Relaxed surfaces of Ga3Ni2Ir3 (P4/mmm)

Miller indices refer to the conventional cell with roughly a = 2.8 Å, c = 13.2 Å. A slab's termination, or an adsorbate's site, needn't be the most stable one. Unless it was free, the lattice is the bulk crystal's, which may come from another functional.

A (104) slab (12 Ga, 12 Ir and 8 Ni atoms), relaxed in r2SCAN:
32
Lattice="2.7714 0 0 0 17.5198 0 0 0 21.1074" pbc="T T F"
Ga 0 2.61 6.917
Ga 0 15.872 7.133
Ni 1.386 0.453 7.178
Ir 1.386 4.827 7.321
Ga 0 11.669 7.303
Ni 1.386 13.773 7.5
Ir 0 7.135 7.553
Ir 1.386 9.438 7.627
Ga 0 0.721 9.122
Ir 1.386 2.987 9.304
Ga 0 14.062 9.445
Ni 1.386 16.129 9.374
Ir 0 5.283 9.527
Ni 1.386 11.993 9.626
Ga 0 9.915 9.684
Ir 1.386 7.674 9.829
Ir 1.386 1.078 11.278
Ga 0 16.356 11.423
Ni 1.386 14.279 11.482
Ir 0 3.469 11.581
Ni 1.386 10.143 11.733
Ga 0 12.209 11.663
Ir 1.386 5.765 11.804
Ga 0 8.032 11.985
Ir 1.386 16.834 13.48
Ir 0 1.617 13.554
Ni 1.386 12.498 13.607
Ir 1.386 3.925 13.786
Ga 0 14.603 13.804
Ni 1.386 8.299 13.93
Ga 0 10.399 13.974
Ga 0 6.142 14.191

A (104) slab with H2O added as an adsorbate (36 Ga, 2 H, 36 Ir, 24 Ni and 1 O atoms), relaxed in r2SCAN with the first 48 atoms held:
99
Lattice="8.3141 0 0 0 17.5198 0 0 0 21.1074" pbc="T T F"
Ga 0 2.61 5.667
Ga 2.771 2.61 5.667
Ga 5.543 2.61 5.667
Ni 1.386 0.453 5.928
Ni 4.157 0.453 5.928
Ni 6.928 0.453 5.928
Ga 0 15.872 5.883
Ga 2.771 15.872 5.883
Ga 5.543 15.872 5.883
Ir 1.386 4.827 6.071
Ir 4.157 4.827 6.071
Ir 6.928 4.827 6.071
Ga 0 11.669 6.053
Ga 2.771 11.669 6.053
Ga 5.543 11.669 6.053
Ir 0 7.135 6.303
Ir 2.771 7.135 6.303
Ir 5.543 7.135 6.303
Ni 1.386 13.773 6.25
Ni 4.157 13.773 6.25
Ni 6.928 13.773 6.25
Ir 1.386 9.438 6.377
Ir 4.157 9.438 6.377
Ir 6.928 9.438 6.377
Ga 0 0.721 7.872
Ga 2.771 0.721 7.872
Ga 5.543 0.721 7.872
Ir 1.386 2.987 8.054
Ir 4.157 2.987 8.054
Ir 6.928 2.987 8.054
Ni 1.386 16.129 8.124
Ni 4.157 16.129 8.124
Ni 6.928 16.129 8.124
Ga 0 14.062 8.195
Ga 2.771 14.062 8.195
Ga 5.543 14.062 8.195
Ir 0 5.283 8.277
Ir 2.771 5.283 8.277
Ir 5.543 5.283 8.277
Ga 0 9.915 8.434
Ga 2.771 9.915 8.434
Ga 5.543 9.915 8.434
Ni 1.386 11.993 8.376
Ni 4.157 11.993 8.376
Ni 6.928 11.993 8.376
Ir 1.386 7.674 8.579
Ir 4.157 7.674 8.579
Ir 6.928 7.674 8.579
Ir 4.162 1.068 9.982
Ir 1.38 1.116 10.068
Ir 6.941 1.117 10.078
Ni 1.386 14.301 10.236
Ni 4.156 14.295 10.236
Ni 6.928 14.302 10.237
Ga 0.002 16.381 10.16
Ga 2.772 16.375 10.164
Ga 5.542 16.372 10.163
Ir 0 3.479 10.348
Ir 2.774 3.468 10.329
Ir 5.539 3.471 10.33
Ga 0 12.23 10.411
Ga 2.77 12.228 10.412
Ga 5.544 12.229 10.411
Ni 1.384 10.159 10.479
Ni 4.157 10.163 10.483
Ni 6.93 10.158 10.478
Ir 1.388 5.766 10.552
Ir 4.156 5.767 10.551
Ir 6.926 5.767 10.553
Ga 0 8.035 10.733
Ga 2.772 8.043 10.732
Ga 5.542 8.042 10.732
Ir 1.397 16.814 12.217
Ir 4.156 16.829 12.227
Ir 6.918 16.815 12.215
Ir 2.815 1.623 12.319
Ir 5.503 1.621 12.315
Ir 8.302 1.616 12.359
Ni 1.384 12.499 12.358
Ni 4.157 12.501 12.357
Ni 6.93 12.499 12.358
Ir 1.402 3.944 12.535
Ir 4.156 3.936 12.54
Ir 6.911 3.949 12.536
Ga 0 14.603 12.547
Ga 2.773 14.6 12.554
Ga 5.54 14.599 12.555
Ni 1.385 8.304 12.674
Ni 4.157 8.309 12.675
Ni 6.93 8.305 12.674
Ga 0 10.403 12.723
Ga 2.77 10.405 12.722
Ga 5.544 10.405 12.721
Ga 0.001 6.143 12.943
Ga 2.774 6.157 12.937
Ga 5.539 6.16 12.937
O 0.075 1.401 14.6
H 8.178 0.46 14.706
H 1.034 1.467 14.74

A (104) slab with H2O added as an adsorbate (36 Ga, 2 H, 36 Ir, 24 Ni and 1 O atoms), relaxed in r2SCAN with the first 48 atoms held:
99
Lattice="8.3141 0 0 0 17.5198 0 0 0 21.1074" pbc="T T F"
Ga 0 2.61 5.667
Ga 2.771 2.61 5.667
Ga 5.543 2.61 5.667
Ni 1.386 0.453 5.928
Ni 4.157 0.453 5.928
Ni 6.928 0.453 5.928
Ga 0 15.872 5.883
Ga 2.771 15.872 5.883
Ga 5.543 15.872 5.883
Ir 1.386 4.827 6.071
Ir 4.157 4.827 6.071
Ir 6.928 4.827 6.071
Ga 0 11.669 6.053
Ga 2.771 11.669 6.053
Ga 5.543 11.669 6.053
Ir 0 7.135 6.303
Ir 2.771 7.135 6.303
Ir 5.543 7.135 6.303
Ni 1.386 13.773 6.25
Ni 4.157 13.773 6.25
Ni 6.928 13.773 6.25
Ir 1.386 9.438 6.377
Ir 4.157 9.438 6.377
Ir 6.928 9.438 6.377
Ga 0 0.721 7.872
Ga 2.771 0.721 7.872
Ga 5.543 0.721 7.872
Ir 1.386 2.987 8.054
Ir 4.157 2.987 8.054
Ir 6.928 2.987 8.054
Ni 1.386 16.129 8.124
Ni 4.157 16.129 8.124
Ni 6.928 16.129 8.124
Ga 0 14.062 8.195
Ga 2.771 14.062 8.195
Ga 5.543 14.062 8.195
Ir 0 5.283 8.277
Ir 2.771 5.283 8.277
Ir 5.543 5.283 8.277
Ga 0 9.915 8.434
Ga 2.771 9.915 8.434
Ga 5.543 9.915 8.434
Ni 1.386 11.993 8.376
Ni 4.157 11.993 8.376
Ni 6.928 11.993 8.376
Ir 1.386 7.674 8.579
Ir 4.157 7.674 8.579
Ir 6.928 7.674 8.579
Ir 1.385 1.093 10.025
Ir 4.157 1.093 10.037
Ir 6.93 1.092 10.025
Ni 1.388 14.296 10.235
Ni 4.157 14.297 10.241
Ni 6.926 14.294 10.233
Ga 0 16.366 10.179
Ga 2.77 16.372 10.167
Ga 5.545 16.37 10.168
Ir 0 3.472 10.331
Ir 2.77 3.473 10.331
Ir 5.544 3.473 10.331
Ga 0 12.228 10.407
Ga 2.771 12.226 10.41
Ga 5.543 12.226 10.41
Ni 1.387 10.16 10.481
Ni 4.157 10.158 10.481
Ni 6.928 10.158 10.48
Ir 1.385 5.765 10.555
Ir 4.157 5.765 10.555
Ir 6.929 5.765 10.555
Ga 0 8.038 10.733
Ga 2.771 8.037 10.733
Ga 5.543 8.037 10.733
Ir 1.388 16.826 12.23
Ir 4.157 16.843 12.224
Ir 6.927 16.827 12.229
Ir 0 1.614 12.311
Ir 2.765 1.616 12.31
Ir 5.55 1.616 12.309
Ni 1.373 12.514 12.354
Ni 4.158 12.5 12.356
Ni 6.94 12.513 12.352
Ir 1.385 3.927 12.539
Ir 4.157 3.925 12.538
Ir 6.929 3.927 12.539
Ga 2.773 14.606 12.525
Ga 5.543 14.609 12.545
Ni 1.385 8.304 12.675
Ni 4.157 8.302 12.675
Ni 6.929 8.305 12.675
Ga 0 10.409 12.722
Ga 2.769 10.407 12.716
Ga 5.545 10.406 12.717
Ga 8.308 14.627 12.738
Ga 0 6.146 12.937
Ga 2.771 6.143 12.937
Ga 5.543 6.143 12.936
O 0.025 14.766 15.017
H 0.32 15.674 15.172
H 0.713 14.194 15.379

A (104) slab with NH3 added as an adsorbate (36 Ga, 3 H, 36 Ir, 1 N and 24 Ni atoms), relaxed in r2SCAN with the first 48 atoms held:
100
Lattice="8.3141 0 0 0 17.5198 0 0 0 21.1074" pbc="T T F"
Ga 0 2.61 5.667
Ga 2.771 2.61 5.667
Ga 5.543 2.61 5.667
Ni 1.386 0.453 5.928
Ni 4.157 0.453 5.928
Ni 6.928 0.453 5.928
Ga 0 15.872 5.883
Ga 2.771 15.872 5.883
Ga 5.543 15.872 5.883
Ir 1.386 4.827 6.071
Ir 4.157 4.827 6.071
Ir 6.928 4.827 6.071
Ga 0 11.669 6.053
Ga 2.771 11.669 6.053
Ga 5.543 11.669 6.053
Ir 0 7.135 6.303
Ir 2.771 7.135 6.303
Ir 5.543 7.135 6.303
Ni 1.386 13.773 6.25
Ni 4.157 13.773 6.25
Ni 6.928 13.773 6.25
Ir 1.386 9.438 6.377
Ir 4.157 9.438 6.377
Ir 6.928 9.438 6.377
Ga 0 0.721 7.872
Ga 2.771 0.721 7.872
Ga 5.543 0.721 7.872
Ir 1.386 2.987 8.054
Ir 4.157 2.987 8.054
Ir 6.928 2.987 8.054
Ni 1.386 16.129 8.124
Ni 4.157 16.129 8.124
Ni 6.928 16.129 8.124
Ga 0 14.062 8.195
Ga 2.771 14.062 8.195
Ga 5.543 14.062 8.195
Ir 0 5.283 8.277
Ir 2.771 5.283 8.277
Ir 5.543 5.283 8.277
Ga 0 9.915 8.434
Ga 2.771 9.915 8.434
Ga 5.543 9.915 8.434
Ni 1.386 11.993 8.376
Ni 4.157 11.993 8.376
Ni 6.928 11.993 8.376
Ir 1.386 7.674 8.579
Ir 4.157 7.674 8.579
Ir 6.928 7.674 8.579
Ir 4.158 1.083 10.006
Ir 1.375 1.118 10.063
Ir 6.94 1.117 10.064
Ni 1.386 14.302 10.24
Ni 4.157 14.295 10.234
Ni 6.929 14.302 10.24
Ga 0.001 16.384 10.157
Ga 2.771 16.376 10.16
Ga 5.543 16.376 10.16
Ir 2.769 3.471 10.329
Ir 5.544 3.47 10.329
Ir 0 3.473 10.35
Ga 0 12.229 10.41
Ga 2.77 12.229 10.411
Ga 5.544 12.228 10.411
Ni 1.385 10.159 10.479
Ni 4.157 10.162 10.483
Ni 6.929 10.158 10.479
Ir 1.386 5.767 10.553
Ir 4.157 5.765 10.552
Ir 6.928 5.766 10.552
Ga 0 8.037 10.732
Ga 2.773 8.04 10.732
Ga 5.541 8.04 10.732
Ir 1.396 16.799 12.213
Ir 4.157 16.825 12.221
Ir 6.919 16.799 12.212
Ir 2.803 1.617 12.314
Ir 5.51 1.618 12.314
Ir 8.313 1.599 12.407
Ni 1.384 12.492 12.359
Ni 4.157 12.496 12.357
Ni 6.93 12.491 12.359
Ir 1.404 3.948 12.539
Ir 4.157 3.932 12.538
Ir 6.91 3.949 12.538
Ga 0 14.593 12.544
Ga 2.775 14.594 12.55
Ga 5.539 14.593 12.551
Ni 1.384 8.3 12.673
Ni 4.157 8.303 12.675
Ni 6.93 8.3 12.673
Ga 0 10.397 12.723
Ga 2.771 10.399 12.721
Ga 5.543 10.399 12.721
Ga 0 6.141 12.943
Ga 2.775 6.153 12.936
Ga 5.539 6.153 12.937
N 8.31 1.418 14.526
H 8.299 0.435 14.782
H 0.829 1.857 14.904
H 7.485 1.874 14.904
